Relaxed surfaces of NaPtIr2Te6 (P-31m)

Miller indices refer to the conventional cell with roughly a = 6.8 Å, c = 7.1 Å. A slab's termination, or an adsorbate's site, needn't be the most stable one. Unless it was free, the lattice is the bulk crystal's, which may come from another functional.

A (0001) slab (8 Ir, 4 Na, 4 Pt and 24 Te atoms), relaxed in RPBE:
40
Lattice="7.1012 0 0 0 12.2996 0 0 0 29.1259" pbc="T T F"
Na 0.008 0 7.678
Te 4.678 0 9.63
Te 1.201 2.102 9.641
Te 4.755 4.085 9.64
Te 4.755 8.214 9.64
Te 1.201 10.198 9.641
Te 1.163 6.15 9.651
Pt 7.095 0 10.983
Ir 3.553 2.065 10.99
Ir 7.098 4.116 11.012
Pt 3.558 6.15 11
Ir 7.098 8.184 11.012
Ir 3.553 10.235 10.99
Te 2.396 0 12.302
Te 5.884 2.087 12.303
Te 2.358 4.061 12.313
Te 5.975 6.15 12.315
Te 2.358 8.238 12.313
Te 5.884 10.212 12.303
Na 7.094 0 14.559
Na 3.558 6.15 14.567
Te 4.677 0 16.811
Te 1.193 2.089 16.813
Te 4.768 4.063 16.823
Te 1.155 6.15 16.824
Te 4.768 8.237 16.823
Te 1.193 10.211 16.813
Pt 7.094 0 18.125
Ir 3.553 2.034 18.114
Ir 7.098 4.085 18.136
Pt 3.557 6.15 18.143
Ir 7.098 8.215 18.136
Ir 3.553 10.265 18.114
Te 2.388 0 19.475
Te 5.897 2.064 19.485
Te 2.349 4.048 19.485
Te 5.974 6.15 19.496
Te 2.349 8.252 19.485
Te 5.897 10.235 19.485
Na 3.543 6.15 21.448

A (0001) slab with OH added as an adsorbate (1 H, 8 Ir, 4 Na, 1 O, 4 Pt and 24 Te atoms), relaxed in RPBE with the first 21 atoms held:
42
Lattice="7.1012 0 0 0 12.2996 0 0 0 29.1259" pbc="T T F"
Na 0.008 0 6.428
Te 4.678 0 8.38
Te 1.201 2.102 8.391
Te 4.755 4.085 8.39
Te 1.163 6.15 8.401
Te 4.755 8.214 8.39
Te 1.201 10.198 8.391
Pt 7.095 0 9.733
Ir 3.553 2.065 9.74
Ir 3.553 10.235 9.74
Ir 7.098 4.116 9.762
Pt 3.558 6.15 9.75
Ir 7.098 8.184 9.762
Te 2.396 0 11.052
Te 5.884 2.087 11.053
Te 2.358 4.061 11.063
Te 5.975 6.15 11.065
Te 2.358 8.238 11.063
Te 5.884 10.212 11.053
Na 7.094 0 13.309
Na 3.558 6.15 13.317
Te 4.776 4.028 15.632
Te 1.121 6.133 15.62
Te 4.739 8.213 15.629
Te 1.161 10.205 15.618
Te 4.681 12.279 15.633
Te 1.167 2.035 15.66
Ir 7.072 8.198 16.94
Ir 3.533 10.246 16.917
Ir 3.562 1.989 17.009
Ir 7.065 4.063 17.035
Pt 3.553 6.159 16.978
Pt 7.082 12.267 16.982
Te 2.346 4.037 18.083
Te 5.946 6.162 18.325
Te 2.329 8.244 18.285
Te 5.877 10.205 18.31
Te 2.385 12.247 18.324
Te 5.896 2.021 18.363
O 2.531 4.311 20.249
Na 3.599 6.29 20.41
H 2.66 3.42 20.618

A (0001) slab with O2H added as an adsorbate (1 H, 8 Ir, 4 Na, 2 O, 4 Pt and 24 Te atoms), relaxed in RPBE with the first 21 atoms held:
43
Lattice="7.1012 0 0 0 12.2996 0 0 0 29.1259" pbc="T T F"
Na 0.008 0 6.428
Te 4.678 0 8.38
Te 1.201 2.102 8.391
Te 4.755 4.085 8.39
Te 1.163 6.15 8.401
Te 4.755 8.214 8.39
Te 1.201 10.198 8.391
Pt 7.095 0 9.733
Ir 3.553 2.065 9.74
Ir 3.553 10.235 9.74
Ir 7.098 4.116 9.762
Pt 3.558 6.15 9.75
Ir 7.098 8.184 9.762
Te 2.396 0 11.052
Te 5.884 2.087 11.053
Te 2.358 4.061 11.063
Te 5.975 6.15 11.065
Te 2.358 8.238 11.063
Te 5.884 10.212 11.053
Na 7.094 0 13.309
Na 3.558 6.15 13.317
Te 4.669 0.006 15.586
Te 1.204 2.1 15.605
Te 4.764 4.057 15.638
Te 1.194 6.141 15.648
Te 4.739 8.246 15.612
Te 1.196 10.21 15.582
Pt 0 0.005 16.89
Ir 3.559 2.028 16.932
Ir 3.542 10.277 16.915
Ir 0.02 4.058 17.01
Pt 3.533 6.154 17.019
Ir 7.1 8.239 16.973
Te 5.976 6.157 18.068
Te 2.381 0 18.273
Te 5.908 2.02 18.291
Te 2.369 4.022 18.341
Te 2.337 8.285 18.313
Te 5.897 10.281 18.265
O 5.91 6.178 20.337
Na 3.48 6.15 20.435
H 6.039 8.117 20.594
O 5.376 7.454 20.878
